Relaxed structures from a DFT study of Nb on Hf's site at the I2 stacking fault on (0001) in Hf (P63/mmc)

They can include metastable forms and reference structures, such as a clean host or a free molecule. Learned potentials proposed many of the starting structures, and made any amorphous part.

A guest at one site (Hf119Nb), relaxed in r2SCAN:
120
Lattice="9.5955 -5.54 0 0 11.08 0 -1.5993 -0.9233 25.3368" pbc="T T T"
Hf 6.401 -3.694 2.479
Hf 1.603 -0.924 2.476
Hf 4.798 -0.92 2.481
Hf 7.995 -0.925 2.481
Hf 3.197 1.846 2.479
Hf 6.401 1.847 2.481
Hf 0.001 1.85 2.476
Hf 1.603 4.615 2.481
Hf 4.8 4.62 2.481
Hf 7.995 4.616 2.476
Hf 0.001 7.39 2.479
Hf 3.197 7.387 2.481
Hf 4.799 -2.772 4.995
Hf 7.998 -2.772 5.003
Hf -0.001 -0.001 5.004
Hf 3.195 -0.002 5.003
Hf 6.396 -0.001 5.002
Hf 1.595 2.768 5.003
Hf 4.795 2.768 4.994
Hf 7.995 2.773 5.003
Hf -0.001 5.542 4.995
Hf 3.198 5.54 5.002
Hf 6.4 5.538 5.003
Hf 1.598 8.313 5.003
Hf 6.39 -3.688 7.533
Hf 1.572 -0.906 7.547
Hf 4.793 -0.929 7.536
Hf 8.005 -0.925 7.536
Hf 0.001 1.814 7.547
Hf 3.207 1.852 7.533
Hf 6.396 1.855 7.536
Hf 1.592 4.615 7.536
Hf 4.805 4.611 7.536
Hf 8.026 4.634 7.547
Hf 0.001 7.378 7.533
Hf 3.202 7.395 7.536
Hf 4.801 -2.773 10.08
Hf 8 -2.777 10.069
Nb -0.001 -0.001 10.084
Hf 3.189 -0.002 10.069
Hf 6.396 0 10.07
Hf 1.593 2.763 10.069
Hf 4.792 2.767 10.079
Hf 7.998 2.777 10.069
Hf -0.001 5.545 10.08
Hf 3.198 5.539 10.07
Hf 6.404 5.538 10.069
Hf 1.596 8.317 10.069
Hf 8.005 -4.621 12.611
Hf 6.406 -1.852 12.634
Hf 3.201 -1.847 12.636
Hf 1.592 0.919 12.611
Hf 4.789 0.92 12.634
Hf 7.999 0.933 12.634
Hf 0 3.696 12.636
Hf 3.191 3.688 12.634
Hf 6.396 3.693 12.635
Hf 1.599 6.473 12.634
Hf 4.808 6.46 12.634
Hf 0.001 9.243 12.611
Hf 6.402 -3.697 15.174
Hf 1.596 -0.922 15.169
Hf 4.798 -0.926 15.181
Hf 7.996 -0.922 15.181
Hf -0.001 1.843 15.169
Hf 3.192 1.843 15.174
Hf 6.394 1.846 15.181
Hf 1.597 4.618 15.181
Hf 4.796 4.614 15.181
Hf 7.997 4.617 15.168
Hf -0.001 7.393 15.174
Hf 3.2 7.386 15.181
Hf 7.998 -4.617 17.713
Hf 3.198 -1.845 17.714
Hf 6.398 -1.846 17.714
Hf 1.599 0.923 17.713
Hf 4.799 0.924 17.714
Hf 7.997 0.924 17.714
Hf 0.001 3.692 17.714
Hf 3.199 3.694 17.714
Hf 6.399 3.695 17.714
Hf 1.6 6.464 17.714
Hf 4.799 6.464 17.714
Hf 0.001 9.235 17.713
Hf 6.396 -3.694 20.234
Hf 1.598 -0.924 20.233
Hf 4.797 -0.924 20.236
Hf 7.995 -0.924 20.234
Hf -0.001 1.846 20.233
Hf 3.197 1.846 20.233
Hf 6.396 1.846 20.235
Hf 1.598 4.616 20.236
Hf 4.797 4.616 20.235
Hf 7.995 4.616 20.232
Hf -0.001 7.386 20.234
Hf 3.197 7.386 20.234
Hf 7.997 -4.617 22.764
Hf 3.199 -1.847 22.765
Hf 6.399 -1.846 22.765
Hf 1.601 0.924 22.765
Hf 4.798 0.924 22.765
Hf 7.997 0.923 22.765
Hf 0 3.694 22.765
Hf 3.199 3.693 22.765
Hf 6.399 3.695 22.764
Hf 1.601 6.464 22.765
Hf 4.798 6.465 22.765
Hf 0 9.234 22.764
Hf 6.396 -3.694 25.285
Hf 1.599 -0.924 25.285
Hf 4.797 -0.924 25.286
Hf 7.995 -0.924 25.287
Hf -0.001 1.846 25.285
Hf 3.198 1.846 25.287
Hf 6.396 1.847 25.285
Hf 1.598 4.616 25.286
Hf 4.797 4.616 25.285
Hf 7.996 4.616 25.291
Hf -0.001 7.386 25.285
Hf 3.197 7.386 25.287

A guest at one site (Hf119Nb), relaxed in r2SCAN:
120
Lattice="9.5955 -5.54 0 0 11.08 0 -1.5993 -0.9233 25.3368" pbc="T T T"
Hf 6.398 -3.693 2.487
Hf 1.6 -0.923 2.481
Hf 4.799 -0.923 2.481
Hf 7.998 -0.923 2.477
Hf 0.001 1.847 2.481
Hf 3.2 1.847 2.473
Hf 6.398 1.848 2.481
Hf 1.6 4.618 2.481
Hf 4.799 4.617 2.481
Hf 7.997 4.617 2.477
Hf 0.001 7.387 2.487
Hf 3.2 7.388 2.477
Hf 4.792 -2.766 5.004
Hf 8.001 -2.769 5.004
Hf -0.009 -0.005 4.995
Hf 3.197 0.029 4.999
Hf 6.405 -0.005 4.995
Hf 1.624 2.755 4.999
Hf 4.771 2.755 4.999
Hf 7.989 2.771 5.004
Hf 0.001 5.533 5.004
Hf 3.198 5.549 4.995
Hf 6.395 5.533 5.004
Hf 1.603 8.314 5.004
Hf 6.398 -3.693 7.528
Hf 1.611 -0.896 7.527
Hf 4.788 -0.896 7.527
Hf 7.993 -0.921 7.532
Hf 0.03 1.843 7.527
Nb 3.198 1.847 7.523
Hf 6.369 1.843 7.527
Hf 1.618 4.594 7.527
Hf 4.781 4.594 7.527
Hf 8.001 4.619 7.532
Hf 0.001 7.387 7.528
Hf 3.199 7.383 7.532
Hf 4.796 -2.759 10.066
Hf 8.006 -2.776 10.066
Hf -0.008 -0.005 10.073
Hf 3.197 0.012 10.057
Hf 6.403 -0.005 10.074
Hf 1.609 2.763 10.057
Hf 4.786 2.763 10.057
Hf 7.985 2.764 10.065
Hf 0.009 5.533 10.066
Hf 3.198 5.548 10.074
Hf 6.386 5.533 10.065
Hf 1.599 8.321 10.066
Hf 7.995 -4.617 12.638
Hf 3.199 -1.842 12.63
Hf 6.399 -1.848 12.638
Hf 1.601 0.924 12.629
Hf 4.798 0.924 12.629
Hf 7.999 0.924 12.638
Hf 0.005 3.691 12.63
Hf 3.199 3.694 12.629
Hf 6.393 3.691 12.63
Hf 1.599 6.465 12.638
Hf 4.799 6.465 12.638
Hf 0 9.233 12.638
Hf 6.396 -3.694 15.183
Hf 1.598 -0.924 15.18
Hf 4.797 -0.924 15.18
Hf 7.998 -0.925 15.18
Hf -0.001 1.846 15.18
Hf 3.198 1.846 15.177
Hf 6.396 1.846 15.18
Hf 1.599 4.616 15.18
Hf 4.797 4.616 15.18
Hf 7.993 4.615 15.181
Hf -0.001 7.386 15.183
Hf 3.198 7.389 15.18
Hf 7.997 -4.616 17.717
Hf 3.2 -1.846 17.716
Hf 6.398 -1.846 17.717
Hf 1.6 0.924 17.715
Hf 4.798 0.924 17.716
Hf 7.997 0.924 17.718
Hf 0.001 3.694 17.716
Hf 3.199 3.694 17.716
Hf 6.397 3.694 17.715
Hf 1.601 6.464 17.717
Hf 4.798 6.464 17.718
Hf 0.001 9.234 17.717
Hf 6.396 -3.693 20.237
Hf 1.598 -0.923 20.236
Hf 4.798 -0.924 20.237
Hf 7.994 -0.924 20.237
Hf 0 1.846 20.236
Hf 3.197 1.846 20.235
Hf 6.396 1.847 20.237
Hf 1.598 4.617 20.237
Hf 4.797 4.616 20.237
Hf 7.994 4.616 20.236
Hf 0 7.385 20.237
Hf 3.197 7.386 20.237
Hf 7.997 -4.616 22.765
Hf 3.2 -1.846 22.765
Hf 6.398 -1.846 22.768
Hf 1.6 0.924 22.769
Hf 4.799 0.924 22.765
Hf 7.997 0.924 22.767
Hf 0.001 3.694 22.765
Hf 3.199 3.694 22.765
Hf 6.398 3.694 22.768
Hf 1.6 6.464 22.768
Hf 4.799 6.464 22.767
Hf 0.001 9.233 22.765
Hf 6.396 -3.696 25.289
Hf 1.599 -0.928 25.284
Hf 4.795 -0.923 25.286
Hf 7.998 -0.922 25.289
Hf -0.005 1.849 25.284
Hf 3.202 1.849 25.284
Hf 6.397 1.844 25.288
Hf 1.599 4.614 25.286
Hf 4.795 4.618 25.288
Hf 7.998 4.617 25.286
Hf -0.003 7.387 25.289
Hf 3.2 7.387 25.289

A guest at one site (Hf119Nb), relaxed in r2SCAN:
120
Lattice="9.5955 -5.54 0 0 11.08 0 -1.5993 -0.9233 25.3368" pbc="T T T"
Hf 6.398 -3.693 2.475
Hf 1.604 -0.899 2.475
Hf 4.795 -0.899 2.475
Hf 7.999 -0.923 2.475
Hf 0.024 1.838 2.475
Nb 3.201 1.848 2.471
Hf 6.376 1.839 2.475
Hf 1.619 4.603 2.475
Hf 4.78 4.602 2.475
Hf 7.996 4.617 2.475
Hf 0.001 7.387 2.475
Hf 3.2 7.389 2.475
Hf 4.795 -2.765 4.985
Hf 8.001 -2.772 4.985
Hf -0.01 -0.006 4.993
Hf 3.197 0.027 4.98
Hf 6.405 -0.005 4.992
Hf 1.622 2.755 4.98
Hf 4.772 2.755 4.981
Hf 7.989 2.768 4.985
Hf 0.003 5.535 4.985
Hf 3.198 5.549 4.992
Hf 6.392 5.535 4.985
Hf 1.6 8.315 4.985
Hf 6.398 -3.693 7.519
Hf 1.601 -0.923 7.523
Hf 4.798 -0.923 7.523
Hf 7.997 -0.923 7.525
Hf 0.001 1.848 7.523
Hf 3.199 1.847 7.522
Hf 6.397 1.848 7.524
Hf 1.6 4.616 7.523
Hf 4.799 4.616 7.524
Hf 7.996 4.617 7.525
Hf 0.001 7.387 7.519
Hf 3.199 7.387 7.525
Hf 4.797 -2.77 10.068
Hf 7.996 -2.771 10.068
Hf -0.001 0 10.069
Hf 3.197 -0.004 10.072
Hf 6.395 0 10.07
Hf 1.595 2.771 10.072
Hf 4.8 2.771 10.072
Hf 7.995 2.769 10.068
Hf 0 5.539 10.068
Hf 3.198 5.539 10.07
Hf 6.395 5.54 10.068
Hf 1.598 8.31 10.068
Hf 7.997 -4.616 12.637
Hf 3.199 -1.846 12.638
Hf 6.397 -1.846 12.636
Hf 1.6 0.924 12.636
Hf 4.798 0.924 12.637
Hf 7.997 0.924 12.637
Hf 0.001 3.693 12.638
Hf 3.199 3.694 12.637
Hf 6.397 3.693 12.637
Hf 1.6 6.463 12.636
Hf 4.799 6.463 12.637
Hf 0.001 9.234 12.637
Hf 6.396 -3.693 15.183
Hf 1.598 -0.923 15.182
Hf 4.798 -0.924 15.183
Hf 7.994 -0.924 15.183
Hf 0 1.846 15.182
Hf 3.197 1.846 15.181
Hf 6.396 1.847 15.184
Hf 1.598 4.617 15.183
Hf 4.798 4.616 15.184
Hf 7.995 4.616 15.183
Hf 0 7.386 15.183
Hf 3.197 7.385 15.183
Hf 7.997 -4.616 17.719
Hf 3.2 -1.847 17.72
Hf 6.398 -1.846 17.721
Hf 1.6 0.924 17.724
Hf 4.799 0.924 17.719
Hf 7.997 0.924 17.721
Hf 0.001 3.695 17.72
Hf 3.2 3.694 17.719
Hf 6.398 3.694 17.721
Hf 1.6 6.464 17.721
Hf 4.799 6.464 17.721
Hf 0.001 9.233 17.719
Hf 6.396 -3.696 20.241
Hf 1.598 -0.928 20.237
Hf 4.795 -0.923 20.239
Hf 7.997 -0.923 20.242
Hf -0.004 1.848 20.237
Hf 3.201 1.848 20.237
Hf 6.396 1.844 20.241
Hf 1.598 4.615 20.239
Hf 4.795 4.617 20.241
Hf 7.997 4.617 20.239
Hf -0.003 7.387 20.241
Hf 3.199 7.387 20.242
Hf 7.997 -4.615 22.771
Hf 3.199 -1.846 22.771
Hf 6.398 -1.846 22.767
Hf 1.6 0.924 22.767
Hf 4.798 0.925 22.77
Hf 7.997 0.924 22.775
Hf 0.001 3.693 22.771
Hf 3.2 3.693 22.77
Hf 6.398 3.694 22.767
Hf 1.6 6.464 22.767
Hf 4.799 6.464 22.775
Hf 0.002 9.234 22.771
Hf 3.195 -3.688 25.293
Hf 6.402 -3.694 25.293
Hf 1.598 -0.895 25.296
Hf 4.806 -0.929 25.284
Hf 0.024 1.832 25.296
Hf 3.173 1.832 25.296
Hf 6.39 1.846 25.292
Hf -1.596 4.611 25.293
Hf 1.599 4.627 25.284
Hf 4.794 4.611 25.292
Hf 7.987 4.611 25.285
Hf 0.002 7.391 25.293

A guest at one site (Hf119Nb), relaxed in r2SCAN:
120
Lattice="9.5955 -5.54 0 0 11.08 0 -1.5993 -0.9233 25.3368" pbc="T T T"
Hf 6.389 -3.688 2.474
Hf 1.575 -0.908 2.463
Hf 4.793 -0.922 2.466
Hf 8 -0.929 2.466
Hf 0.001 1.818 2.463
Hf 3.208 1.852 2.474
Hf 6.402 1.852 2.466
Hf 1.598 4.612 2.466
Hf 4.805 4.618 2.466
Hf 8.022 4.632 2.463
Hf 0.001 7.377 2.474
Hf 3.196 7.392 2.466
Hf 4.796 -2.771 4.991
Hf 7.996 -2.771 4.988
Hf -0.001 -0.001 4.989
Hf 3.197 -0.001 4.988
Hf 6.396 -0.001 4.983
Hf 1.598 2.769 4.988
Hf 4.797 2.769 4.991
Hf 7.995 2.77 4.988
Hf -0.001 5.539 4.991
Hf 3.197 5.54 4.983
Hf 6.396 5.539 4.988
Hf 1.599 8.31 4.988
Hf 6.399 -3.694 7.526
Hf 1.604 -0.925 7.528
Hf 4.798 -0.921 7.524
Hf 7.995 -0.924 7.524
Hf 3.197 1.846 7.526
Hf 6.4 1.846 7.524
Hf 0.001 1.851 7.528
Hf 1.602 4.616 7.524
Hf 4.799 4.619 7.524
Hf 7.993 4.615 7.528
Hf 0.001 7.389 7.526
Hf 3.197 7.386 7.524
Hf 4.797 -2.77 10.07
Hf 7.996 -2.771 10.072
Hf -0.001 -0.001 10.065
Hf 3.198 -0.001 10.072
Hf 6.396 0 10.07
Hf 1.598 2.77 10.072
Hf 4.798 2.77 10.07
Hf 7.995 2.77 10.072
Hf -0.001 5.539 10.07
Hf 3.198 5.539 10.07
Hf 6.397 5.539 10.072
Hf 1.598 8.31 10.072
Hf 7.998 -4.617 12.638
Hf 3.2 -1.846 12.64
Hf 6.398 -1.845 12.639
Hf 1.601 0.924 12.639
Hf 4.799 0.924 12.64
Hf 7.997 0.923 12.639
Hf 0.001 3.694 12.64
Hf 3.199 3.694 12.64
Hf 6.398 3.694 12.638
Hf 1.601 6.463 12.639
Hf 4.798 6.464 12.639
Hf 0.001 9.234 12.638
Hf 6.396 -3.694 15.184
Hf 1.599 -0.924 15.184
Hf 4.797 -0.924 15.185
Hf 7.996 -0.924 15.186
Hf -0.001 1.846 15.184
Hf 3.198 1.846 15.185
Hf 6.397 1.846 15.184
Hf 1.598 4.616 15.185
Hf 4.797 4.617 15.184
Hf 7.996 4.616 15.188
Hf -0.001 7.386 15.184
Hf 3.198 7.386 15.186
Hf 7.997 -4.612 17.719
Hf 3.2 -1.844 17.723
Hf 6.396 -1.847 17.723
Hf 1.599 0.923 17.721
Hf 4.801 0.923 17.723
Hf 7.998 0.925 17.721
Hf 0.003 3.693 17.723
Hf 3.199 3.696 17.723
Hf 6.395 3.692 17.719
Hf 1.599 6.463 17.723
Hf 4.8 6.463 17.721
Hf 0.004 9.232 17.719
Hf 6.396 -3.694 20.242
Hf 1.598 -0.924 20.242
Hf 4.797 -0.924 20.247
Hf 7.995 -0.924 20.239
Hf -0.002 1.846 20.242
Hf 3.198 1.846 20.238
Hf 6.396 1.847 20.242
Hf 1.598 4.616 20.247
Hf 4.797 4.616 20.242
Hf 7.995 4.616 20.24
Hf -0.001 7.386 20.242
Hf 3.197 7.386 20.239
Hf 7.997 -4.646 22.776
Hf 6.4 -1.852 22.774
Hf 3.193 -1.846 22.774
Hf 1.61 0.929 22.765
Hf 4.802 0.929 22.774
Hf 7.997 0.913 22.765
Hf -0.002 3.688 22.774
Hf 3.205 3.694 22.774
Hf 6.424 3.709 22.776
Hf 1.596 6.469 22.774
Hf 4.789 6.469 22.765
Hf -0.025 9.249 22.776
Hf 6.4 -3.718 25.284
Hf 1.576 -0.915 25.283
Hf 4.797 -0.924 25.284
Hf 7.995 -0.925 25.284
Hf -0.005 1.822 25.283
Hf 3.198 1.847 25.284
Hf 6.415 1.861 25.284
Hf 1.598 4.616 25.284
Hf 4.819 4.625 25.284
Nb 7.994 4.615 25.284
Hf -0.02 7.401 25.284
Hf 3.196 7.387 25.284
